Relaxed structures from a DFT study of an O vacancy near the interface of amorphous Al2O3 on amorphous InGaZnO4

They can include metastable forms and reference structures, such as a clean host or a free molecule. Learned potentials proposed many of the starting structures, and made any amorphous part.

A periodic cell (Al52Ga20In20O157Zn20, charge +1, net moment 1 μB), relaxed in r2SCAN:
269
Lattice="11 0 0 0 11 0 0 0 25.6374" pbc="T T T"
O 0.248 9.837 0.126
Ga 8.415 3.794 0.183
O 7.546 9.513 0.179
In 2.638 3.924 0.518
O 5.756 7.167 0.624
Zn 3.533 0.516 0.698
Zn 6.928 0.234 0.764
O 1.355 7.71 0.923
O 9.083 5.389 1.004
Ga 5.722 5.274 1.089
In 3.646 7.521 1.07
In 9.356 9.006 1.052
O 5.776 3.205 1.177
O 3.865 5.405 1.309
In 0.081 6.077 1.292
O 3.02 2.164 1.649
O 9.081 2.731 1.556
Zn 0.003 2.826 1.568
O 3.289 9.76 1.583
O 0.331 0.872 1.659
Zn 1.4 9.669 1.81
O 0.963 4.356 2.226
O 5.748 0.271 2.352
O 8.749 10.557 2.438
Ga 5.814 2.104 2.586
O 9.637 7.489 2.566
O 6.432 5.539 2.857
Zn 8.471 5.769 2.883
Ga 10.323 0.26 3.072
O 4.334 7.688 3.077
Ga 2.854 2.009 3.463
Zn 8.873 2.874 3.475
O 1.072 6.69 3.544
O 0.377 9.693 3.47
In 4.26 9.859 3.487
O 7.208 2.03 3.776
O 4.606 2.664 3.896
Zn 5.02 4.685 3.993
Ga 1.365 4.843 3.985
Ga 10.744 7.937 3.979
O 2.874 0.32 4.115
O 9.345 4.556 4.228
Zn 2.892 7.095 4.248
In 7.38 10.898 4.163
In 6.06 7.319 4.324
O 10.119 1.456 4.447
O 1.683 2.985 4.441
O 3.222 5.182 4.545
O 6.016 9.382 4.469
Zn 1.58 10.159 5.027
O 7.93 6.903 5.07
O 2.938 8.799 5.109
Ga 5.681 2.406 5.541
O 6.188 4.195 5.524
O 8.796 10.054 5.487
Zn 0.118 2.958 5.673
O 10.69 8.095 5.765
O 6.576 0.886 5.941
O 0.855 4.935 5.867
In 8.297 4.978 5.965
O 5.037 6.809 6.123
In 2.784 4.038 6.383
In 9.767 0.562 6.491
O 4.106 2.306 6.592
In 8.698 8.238 6.636
O 0.833 10.751 6.721
Zn 0.303 6.528 6.786
In 3.865 8.287 6.938
O 9.678 2.651 6.984
Zn 2.69 0.927 7.127
O 1.46 2.548 7.203
O 4.121 10.389 7.307
Zn 5.646 5.4 7.391
O 9.431 6.284 7.407
O 1.747 7.686 7.621
In 6.338 10.82 7.68
O 7.42 4.451 7.795
O 7.037 8.814 7.807
Ga 0.812 9.3 7.903
O 3.991 4.503 8.015
O 8.424 0.424 8.144
In 8.066 2.565 8.507
O 6.055 1.886 8.632
Ga 4.386 2.715 8.562
O 10.102 9.026 8.586
In 0.237 3.058 8.834
Zn 8.531 5.52 9.037
O 3.306 1.17 9.12
O 4.185 8.324 9.051
Ga 3.859 10.218 9.221
O 5.917 6.111 9.28
O 1.937 9.766 9.355
O 10.937 1.101 9.504
O 9.426 3.807 9.644
Zn 2.251 7.599 9.591
In 6.296 8.148 9.662
O 5.679 10.4 9.811
O 1.699 3.899 10.022
In 9.332 10.948 10.005
Zn 1.628 0.517 10.13
Ga 9.984 7.9 10.12
O 8.312 7.073 10.226
O 4.535 3.421 10.383
Ga 4.695 5.287 10.363
O 0.482 6.919 10.37
Zn 6.088 1.283 10.55
O 8.041 1.528 10.581
O 3.2 6.409 10.776
Ga 2.885 3.003 11.206
O 9.761 9.375 11.279
In 1.211 5.328 11.604
O 2.169 1.401 11.707
In 9.171 2.857 11.733
O 3.391 9.374 11.817
O 5.437 5.935 12.031
Zn 7.533 6.291 11.974
Ga 4.226 7.518 11.976
O 5.901 8.49 11.955
O 5.206 1.235 12.236
O 10.945 3.686 12.256
O 8.111 4.545 12.402
Zn 5.013 10.336 12.376
O 2.844 4.232 12.545
O 10.108 1.073 12.747
Ga 0.927 1.278 13.043
Ga 9.805 8.957 13.083
O 8.312 7.763 13.211
Ga 2.297 9.143 13.314
Zn 4.352 4.905 13.443
O 0.556 8.291 13.393
O 3.264 7.377 13.511
Ga 5.923 2.047 13.683
O 0.618 5.609 13.65
O 7.78 2.193 13.755
Ga 6.699 8.447 13.762
O 1.522 10.763 13.912
O 5.867 3.848 14.04
Al 0.048 4.002 14.043
Al 7.746 4.069 14.062
O 6.258 10.202 14.057
O 0.962 2.519 14.356
Al 0.674 7.001 14.627
O 9.492 9.96 14.573
In 9.316 1.1 14.783
O 9.437 3.812 14.849
O 7.47 5.594 15.038
O 3.12 9.258 15.111
O 5.753 7.622 15.228
Al 3.656 7.529 15.322
O 5.321 1.463 15.376
O 4.133 5.715 15.352
O 10.223 7.256 15.573
Al 1.938 10.455 15.649
O 1.983 6.802 15.749
Al 6.198 10.946 15.657
O 3.07 3.42 15.839
Al 5.835 5.698 15.835
Al 8.674 6.499 16.022
Al 9.838 8.987 16.021
Al 1.403 2.543 16.098
O 0.662 4.287 16.128
Al 2.449 5.07 16.087
O 7.838 0.332 16.219
O 2.23 1.012 16.322
Al 4.604 2.783 16.407
O 8.209 8.25 16.36
O 0.459 9.682 16.387
O 10.536 1.905 16.519
Al 9.835 3.619 16.689
O 5.759 4.116 16.8
O 5.554 9.771 16.795
Al 6.53 8.229 16.924
O 8.089 2.837 17.246
O 8.948 5.183 17.194
O 3.975 7.689 17.285
O 6.657 6.398 17.389
Al 7.312 4.358 17.631
O 2.722 10.177 17.714
Al 7.908 1.18 17.768
Al 4.194 9.341 17.82
O 4.284 1.941 17.916
O 2.519 5.238 17.86
Al 2.625 1.066 18.148
O 1.539 2.602 18.083
Al 0.979 9.595 18.1
Al 2.748 6.9 18.32
O 6.49 0.557 18.649
Al 10.882 1.819 18.64
O 10.305 3.545 18.571
O 1.381 7.955 18.582
O 10.207 9.102 18.612
Al 1.172 4.325 18.662
O 6.781 8.521 18.708
O 0.868 0.234 18.847
O 9.32 0.841 18.771
O 0.135 5.745 19.017
Al 7.24 6.814 19.142
Al 10.715 7.453 19.329
Al 5.099 1.515 19.444
O 7.518 4.732 19.364
Al 9.476 5.059 19.354
O 8.963 6.845 19.404
O 4.581 9.374 19.607
Al 9.493 10.331 19.659
Al 6.405 9.993 19.756
O 3.36 0.883 19.898
O 3.508 6.758 19.919
O 1.956 4.242 20.336
O 5.986 6.4 20.341
O 5.971 2.821 20.413
O 0.458 1.958 20.483
O 8.002 10.212 20.512
Al 0.984 0.241 20.724
Al 4.88 7.784 20.677
Al 6.157 4.643 20.765
O 2.062 9.781 20.847
O 5.594 0.355 20.902
Al 3.004 5.488 21.032
Al 3.763 10.448 20.959
O 0.132 7.51 21.056
O 10.453 10.408 21.091
O 9.726 4.815 21.164
O 6.229 8.775 21.435
Al 1.351 3.04 21.486
O 4.416 4.574 21.634
Al 6.538 1.693 21.734
Al 1.709 8.189 21.74
Al 0.145 5.853 21.967
O 3.678 8.327 21.952
O 1.944 6.351 22.14
Al 7.599 9.601 22.104
O 8.232 2.208 22.228
O 7.177 4.775 22.305
Al 8.771 3.94 22.369
O 2.727 2.443 22.502
O 1.018 0.473 22.554
O 0.591 4.083 22.657
O 3.885 10.934 22.778
Al 4.166 3.367 22.911
Al 10.646 10.248 22.852
O 9.078 9.106 22.959
O 7.079 0.088 23.08
O 5.613 2.344 23.116
Al 2.487 0.862 23.325
O 0.818 8.872 23.287
O 10.301 6.271 23.471
Al 4.267 7.937 23.545
O 5.089 6.443 23.557
Al 6.612 5.711 23.709
Al 8.408 1.267 23.773
Al 9.274 7.564 23.754
Al 5.364 10.852 23.757
O 9.933 0.442 24.134
O 9.31 3.782 24.106
O 7.627 7.135 24.154
O 5.473 9.13 24.162
Al 0.099 4.02 24.318
O 4.098 3.479 24.675
O 3.035 8.16 24.746
Al 1.345 8.587 24.949
O 2.116 0.485 24.975
Al 5.728 2.63 25.046
O 6.723 4.589 25.116
O 5.184 0.801 25.247
O 7.507 1.927 25.152
Al 6.595 8.209 25.171
O 0.471 2.544 25.254
O 1.083 5.091 25.308
Al 0.368 0.73 25.427

A periodic cell (Al52Ga20In20O157Zn20, charge +2), relaxed in r2SCAN:
269
Lattice="11 0 0 0 11 0 0 0 25.6374" pbc="T T T"
Ga 8.55 4.083 0.167
O 7.639 9.481 0.209
O -0.001 9.739 0.241
In 2.752 3.941 0.535
O 5.846 7.201 0.586
Zn 6.804 0.179 0.684
Zn 3.537 0.452 0.763
O 1.443 7.783 0.838
O 9.216 5.662 0.938
In 3.737 7.59 1.026
Ga 5.776 5.309 1.093
O 5.748 3.221 1.155
In 0.259 6.112 1.231
O 3.918 5.473 1.299
In 9.283 9.162 1.348
Zn 0.09 2.821 1.497
O 9.149 2.95 1.468
O 0.277 0.87 1.645
O 2.957 2.126 1.604
O 3.253 9.725 1.627
Zn 1.379 9.536 1.888
O 5.545 0.324 2.157
O 1.021 4.36 2.202
Ga 5.847 2.094 2.555
O 9.675 7.588 2.616
O 8.773 10.659 2.676
O 6.503 5.574 2.841
Zn 8.543 5.843 2.84
O 4.45 7.736 3.064
Ga 10.417 0.343 3.178
Ga 2.913 2.01 3.443
Zn 8.864 2.913 3.403
O 1.128 6.708 3.482
O 0.407 9.723 3.534
In 4.373 9.902 3.477
O 7.218 1.989 3.757
O 4.647 2.689 3.863
Zn 5.064 4.731 3.989
Ga 1.384 4.83 3.971
Ga 10.818 7.928 4.029
O 2.949 0.324 4.108
O 9.307 4.612 4.169
Zn 2.983 7.105 4.213
In 6.161 7.407 4.325
O 10.107 1.625 4.391
O 1.742 2.972 4.424
O 6.188 9.494 4.4
O 3.241 5.197 4.522
In 7.622 10.995 4.484
Zn 1.688 10.149 5.03
O 8.016 6.999 5.092
O 3.048 8.791 5.113
Ga 5.71 2.42 5.532
O 6.213 4.207 5.501
Zn 0.111 2.794 5.653
O 0.823 4.869 5.815
O 10.8 8.064 5.802
O 8.999 10.181 5.824
In 8.302 5.033 5.924
O 6.679 0.991 6.101
O 5.132 6.802 6.088
In 2.771 3.987 6.324
O 4.116 2.275 6.546
In 8.79 8.252 6.729
Zn 0.345 6.446 6.787
O 1.022 10.678 6.768
In 3.972 8.254 6.952
Zn 2.753 0.869 7.101
O 9.725 2.534 7.122
In 9.977 0.413 7.181
O 1.47 2.504 7.178
Zn 5.656 5.366 7.376
O 9.471 6.249 7.394
O 4.217 10.348 7.354
O 1.872 7.543 7.597
O 7.45 4.453 7.756
O 7.03 8.803 7.814
Ga 0.935 9.139 7.832
In 6.373 10.835 7.81
O 3.975 4.484 7.963
O 10.199 8.928 8.448
O 8.353 0.377 8.529
In 8.022 2.578 8.534
Ga 4.335 2.706 8.524
O 6.008 1.911 8.653
In 0.224 3.069 8.786
Zn 8.534 5.539 9.014
O 3.284 1.149 9.084
O 4.231 8.273 9.078
O 10.868 0.991 9.281
O 5.933 6.054 9.285
O 1.969 9.689 9.338
Ga 3.867 10.163 9.263
O 9.442 3.855 9.646
Zn 2.275 7.532 9.59
In 6.325 8.111 9.662
O 5.629 10.423 9.942
Zn 1.582 0.488 9.978
O 1.651 3.9 10.012
Ga 9.997 7.954 10.062
O 8.324 7.098 10.202
O 4.484 3.391 10.373
Ga 4.698 5.254 10.366
O 0.473 6.929 10.362
In 9.298 0.241 10.506
Zn 5.953 1.439 10.582
O 7.882 1.802 10.688
O 3.186 6.348 10.79
Ga 2.826 2.985 11.187
O 9.741 9.369 11.265
O 2.071 1.37 11.587
In 1.189 5.33 11.607
In 9.132 3.091 11.703
O 3.41 9.326 11.788
O 5.408 5.89 12.04
Zn 7.494 6.379 11.973
Ga 4.22 7.48 11.977
O 5.921 8.421 11.971
O 5.135 1.229 12.284
O 10.972 3.636 12.294
Zn 5.067 10.309 12.252
O 10.049 1.012 12.43
O 8.097 4.673 12.482
O 2.783 4.163 12.576
Ga 0.847 1.232 12.924
Ga 9.799 8.935 13.066
O 8.302 7.779 13.25
Ga 2.294 9.126 13.27
Zn 4.319 4.846 13.434
O 0.543 8.281 13.372
O 3.231 7.354 13.499
O 0.542 5.606 13.622
Ga 5.922 2.011 13.704
O 7.789 2.197 13.758
Ga 6.676 8.447 13.796
O 1.48 10.746 13.832
O 5.849 3.817 14.045
Al 0.024 3.987 14.093
Al 7.702 4.083 14.095
O 6.255 10.203 14.054
O 0.685 2.322 14.366
O 9.504 10.019 14.525
Al 0.64 6.994 14.602
In 9.315 1.143 14.789
O 9.384 3.814 14.872
O 7.421 5.59 15.078
O 3.059 9.241 15.093
O 5.71 7.606 15.241
O 4.087 5.687 15.339
Al 3.602 7.509 15.309
O 5.317 1.451 15.401
O 10.187 7.276 15.542
Al 1.865 10.442 15.581
O 1.937 6.773 15.731
Al 6.186 10.93 15.663
O 3.019 3.373 15.786
Al 5.78 5.695 15.849
O 0.641 4.249 15.979
Al 8.653 6.504 16.006
Al 9.791 9.009 15.975
Al 1.344 2.497 16.075
Al 2.407 5.035 16.053
O 7.83 0.333 16.22
O 2.177 0.974 16.296
O 8.168 8.259 16.33
Al 4.562 2.768 16.403
O 0.411 9.675 16.371
O 10.483 1.91 16.576
Al 9.774 3.623 16.702
O 5.703 4.113 16.815
O 5.524 9.752 16.793
Al 6.499 8.213 16.925
O 8.05 2.863 17.247
O 8.942 5.211 17.201
O 3.917 7.667 17.263
O 6.625 6.381 17.41
Al 7.271 4.391 17.63
O 2.679 10.158 17.727
Al 7.866 1.199 17.761
O 2.425 5.211 17.829
Al 4.146 9.319 17.792
O 4.223 1.93 17.914
O 1.506 2.594 18.046
Al 2.575 1.039 18.127
Al 0.939 9.573 18.084
Al 2.699 6.869 18.303
O 6.439 0.565 18.627
Al 10.843 1.816 18.6
O 10.302 3.574 18.557
O 1.334 7.927 18.598
O 10.178 9.092 18.63
Al 1.171 4.28 18.739
O 6.757 8.503 18.704
O 0.821 0.224 18.813
O 9.272 0.865 18.771
O 0.168 5.716 19.223
Al 7.224 6.803 19.153
Al 5.048 1.512 19.44
O 7.508 4.724 19.371
Al 9.46 5.043 19.388
O 8.951 6.828 19.42
Al 10.686 7.454 19.386
O 4.543 9.357 19.58
Al 9.458 10.346 19.635
Al 6.359 9.992 19.716
O 3.293 0.873 19.902
O 3.522 6.7 19.87
O 2.049 4.138 20.344
O 0.454 1.964 20.439
O 5.957 2.804 20.41
O 5.987 6.384 20.367
O 7.955 10.229 20.468
Al 4.853 7.763 20.641
Al 0.963 0.241 20.68
Al 6.159 4.624 20.78
O 2.011 9.755 20.845
O 5.543 0.341 20.885
Al 3.712 10.419 20.932
Al 3.024 5.454 21.014
O 0.012 7.547 21.146
O 10.418 10.442 21.06
O 9.687 4.78 21.189
O 6.196 8.767 21.401
Al 1.401 2.949 21.495
Al 6.54 1.661 21.712
O 4.426 4.558 21.668
Al 1.658 8.182 21.771
Al 0.152 5.776 21.924
O 3.657 8.288 21.925
O 1.909 6.334 22.047
Al 7.545 9.624 22.053
O 8.225 2.191 22.25
O 7.179 4.747 22.332
Al 8.77 3.902 22.399
O 0.976 0.516 22.517
O 2.732 2.374 22.605
O 0.614 4.028 22.614
Al 10.614 10.277 22.808
O 3.822 10.863 22.759
Al 4.179 3.326 22.919
O 9.045 9.14 22.873
O 7.055 0.094 23.019
O 5.606 2.28 23.104
Al 9.283 7.498 23.32
O 0.788 8.924 23.308
Al 2.427 0.754 23.373
O 10.331 6.216 23.444
Al 4.326 7.989 23.511
O 5.135 6.487 23.577
Al 6.64 5.728 23.708
Al 5.334 10.878 23.679
Al 8.367 1.236 23.791
O 9.893 0.402 24.129
O 9.371 3.73 24.123
O 7.721 7.151 24.05
O 5.578 9.164 24.113
Al 0.19 3.869 24.284
O 4.178 3.528 24.669
O 3.12 8.283 24.716
Al 1.489 8.945 24.947
O 1.959 10.998 24.952
Al 5.72 2.56 25.058
Al 6.693 8.207 25.102
O 5.03 0.788 25.163
O 7.42 1.769 25.17
O 0.591 2.373 25.165
O 6.842 4.677 25.16
O 1.132 4.965 25.284
Al 0.254 0.611 25.458

A periodic cell (Al52Ga20In20O157Zn20, charge +2), relaxed in r2SCAN:
269
Lattice="11 0 0 0 11 0 0 0 25.6374" pbc="T T T"
Ga 8.392 3.778 0.107
Zn 1.633 9.355 0.203
O 10.905 10.171 0.171
O 0.364 7.645 0.266
O 7.668 9.285 0.422
In 2.703 3.87 0.534
O 5.884 7.128 0.633
Zn 3.644 0.394 0.753
O 5.852 3.197 1.142
Ga 5.793 5.22 1.059
O 9.111 5.319 1.051
In 3.89 7.49 1.087
In 9.588 8.966 1.107
O 3.911 5.402 1.334
O 3.184 9.464 1.381
O 9.06 2.689 1.473
In 10.994 6.05 1.503
O 3.142 2.118 1.619
Zn 10.915 2.949 1.651
O 0.45 1.112 1.764
Zn 6.922 10.18 1.934
O 5.282 0.206 2.108
O 1.092 4.374 2.129
Ga 5.696 1.98 2.457
O 9.63 7.458 2.624
O 8.82 10.444 2.618
O 6.43 5.55 2.877
Zn 8.426 5.687 2.872
Ga 10.482 0.233 3.018
O 4.423 7.697 3.135
Ga 2.839 1.931 3.404
Zn 8.73 2.754 3.372
O 1.123 6.673 3.431
In 4.213 9.812 3.445
O 0.389 9.667 3.482
O 7.079 1.807 3.675
O 4.594 2.626 3.85
O 6.376 9.483 3.876
Zn 5.054 4.644 3.99
Ga 1.407 4.787 3.954
Ga 10.813 7.967 3.974
O 2.925 0.282 4.157
O 9.259 4.427 4.17
O 1.626 2.901 4.339
Zn 2.958 7.048 4.268
In 6.205 7.387 4.274
O 9.931 1.386 4.37
O 3.227 5.13 4.533
In 7.84 10.994 4.553
Zn 1.586 10.07 4.941
O 8.005 6.903 5.124
O 3.028 8.755 5.134
Ga 5.692 2.292 5.451
O 6.216 4.086 5.5
Zn 0.019 2.657 5.554
O 0.813 4.803 5.777
O 10.816 7.985 5.773
In 8.3 4.93 5.926
O 5.154 6.779 6.047
O 9 10.072 5.958
O 6.668 0.874 6.073
In 2.734 3.886 6.298
O 4.104 2.187 6.513
Zn 0.365 6.379 6.744
In 8.815 8.133 6.749
O 1.044 10.603 6.75
Zn 2.763 0.77 7.036
In 3.972 8.182 6.964
O 1.429 2.409 7.111
O 9.706 2.452 7.095
In 10.02 0.328 7.25
Zn 5.645 5.296 7.329
O 4.256 10.274 7.347
O 9.502 6.156 7.394
O 1.895 7.464 7.594
O 7.445 4.411 7.77
O 7.038 8.736 7.811
Ga 0.954 9.059 7.79
In 6.4 10.774 7.821
O 3.962 4.415 7.91
O 10.223 8.866 8.439
In 8.024 2.533 8.522
Ga 4.338 2.643 8.471
O 8.356 0.333 8.563
O 6.011 1.858 8.625
In 0.236 3.025 8.733
O 3.282 1.095 9.046
Zn 8.548 5.491 9.012
O 4.237 8.227 9.095
Ga 3.876 10.122 9.248
O 10.874 0.955 9.285
O 5.914 6.004 9.253
O 1.976 9.635 9.312
O 9.469 3.809 9.627
Zn 2.274 7.505 9.599
In 6.329 8.047 9.645
Zn 1.594 0.437 9.955
O 1.651 3.857 9.987
O 5.628 10.391 9.957
Ga 10.005 7.923 10.059
O 8.33 7.057 10.198
O 4.492 3.35 10.338
Ga 4.703 5.217 10.362
O 0.476 6.898 10.369
In 9.287 0.232 10.522
Zn 5.943 1.447 10.562
O 7.874 1.805 10.689
O 3.187 6.311 10.797
Ga 2.839 2.952 11.158
O 9.739 9.348 11.25
O 2.077 1.342 11.563
In 1.204 5.292 11.582
In 9.147 3.09 11.685
O 3.428 9.31 11.769
O 5.414 5.869 12.03
Zn 7.504 6.384 11.984
Ga 4.228 7.459 11.973
O 5.937 8.398 11.988
Zn 5.106 10.292 12.182
O 5.144 1.211 12.271
O 10.998 3.598 12.299
O 10.056 1.009 12.412
O 8.124 4.677 12.476
O 2.8 4.121 12.563
Ga 0.852 1.246 12.902
Ga 9.82 8.94 13.049
O 8.322 7.786 13.268
O 0.574 8.299 13.344
Ga 2.322 9.148 13.258
Zn 4.323 4.831 13.437
O 3.253 7.364 13.506
O 0.551 5.605 13.591
Ga 5.946 1.994 13.679
O 7.808 2.204 13.744
Ga 6.692 8.468 13.8
O 1.498 10.765 13.822
O 5.854 3.801 14.033
Al 0.037 3.988 14.086
Al 7.704 4.086 14.082
O 6.31 10.228 14.063
O 0.635 2.284 14.391
O 9.545 10.055 14.495
Al 0.679 7.002 14.557
In 9.36 1.188 14.775
O 9.393 3.811 14.865
O 7.419 5.618 15.04
O 3.067 9.262 15.089
Al 3.621 7.539 15.314
O 5.731 7.642 15.258
O 5.36 1.467 15.394
O 4.106 5.712 15.361
O 10.221 7.308 15.488
Al 1.874 10.465 15.568
O 1.952 6.794 15.719
Al 6.246 10.96 15.67
O 3.043 3.401 15.801
O 0.664 4.271 15.936
Al 5.802 5.75 15.858
Al 8.681 6.538 15.928
Al 9.825 9.038 15.924
Al 1.362 2.52 16.088
Al 2.413 5.062 16.066
O 7.893 0.38 16.23
O 2.191 0.989 16.301
O 8.214 8.289 16.313
Al 4.612 2.8 16.376
O 0.422 9.709 16.392
O 10.521 1.97 16.643
Al 9.807 3.68 16.696
O 5.75 4.15 16.809
O 5.572 9.79 16.809
Al 6.558 8.265 16.943
O 8.965 5.259 17.128
O 8.107 2.909 17.292
O 3.93 7.717 17.274
O 6.646 6.433 17.413
Al 7.32 4.442 17.621
Al 7.936 1.234 17.784
Al 4.205 9.363 17.834
O 2.717 10.17 17.764
O 4.278 1.932 17.876
O 2.353 5.284 17.854
O 1.562 2.651 18.047
Al 2.616 1.072 18.118
Al 0.956 9.625 18.107
Al 2.718 6.931 18.306
Al 10.891 1.88 18.602
O 10.383 3.712 18.57
O 1.29 7.918 18.574
O 6.524 0.589 18.656
O 6.847 8.562 18.724
O 10.224 9.19 18.737
O 0.885 0.296 18.802
O 9.321 0.945 18.84
Al 1.228 4.287 18.839
Al 7.27 6.848 19.14
O 9.03 6.828 19.34
Al 5.118 1.572 19.402
O 7.555 4.798 19.365
Al 10.686 7.526 19.386
Al 9.464 5.049 19.499
O 4.621 9.417 19.623
O 0.271 5.72 19.673
Al 6.455 10.029 19.805
Al 9.516 10.451 19.753
O 3.333 0.962 19.905
O 3.538 6.815 19.879
O 5.969 2.9 20.341
O 0.542 2.058 20.418
O 2.18 4.149 20.37
O 6.028 6.469 20.357
O 8.039 10.204 20.601
Al 1.105 0.333 20.655
Al 4.905 7.838 20.721
Al 6.174 4.704 20.783
O 2.141 9.82 20.781
O 5.602 0.435 20.884
Al 3.834 10.557 20.945
Al 3.085 5.528 20.992
O 10.948 7.714 21.147
O 10.551 10.607 21.114
O 9.617 4.807 21.282
Al 1.525 2.95 21.529
O 6.205 8.859 21.476
O 4.472 4.663 21.625
Al 6.496 1.802 21.692
Al 0.219 5.681 21.686
Al 1.83 8.321 21.723
O 1.915 6.429 21.992
O 3.683 8.269 22.035
O 8.198 2.177 22.203
Al 7.633 9.546 22.215
O 7.149 4.781 22.323
O 1.211 0.646 22.485
Al 8.687 3.899 22.455
O 2.869 2.5 22.62
O 0.694 4.085 22.572
Al 10.286 8.019 22.766
O 3.929 10.881 22.763
Al 10.758 10.593 22.886
Al 4.257 3.52 22.965
O 9.225 9.35 22.959
O 5.639 2.451 23.066
O 0.798 8.957 23.166
O 7.065 10.978 23.22
Al 2.638 0.897 23.421
O 10.745 6.465 23.387
O 5.048 6.349 23.591
Al 6.692 5.854 23.69
Al 4.204 7.816 23.651
Al 8.339 1.235 23.775
Al 5.361 10.751 23.833
O 7.601 7.348 23.874
O 10.02 0.777 24.045
O 9.429 3.947 24.085
Al 0.199 4.002 24.246
O 5.307 9.058 24.387
Al 1.156 6.858 24.487
O 4.187 3.603 24.714
O 2.776 7.658 24.741
O 2.086 0.394 25.017
O 7.519 2.181 24.967
Al 5.738 2.572 25.01
O 5.012 0.899 25.083
O 6.832 4.772 25.136
O 1.238 5.192 25.124
Al 6.719 8.163 25.131
O 0.683 2.684 25.309
Al 0.373 0.885 25.561
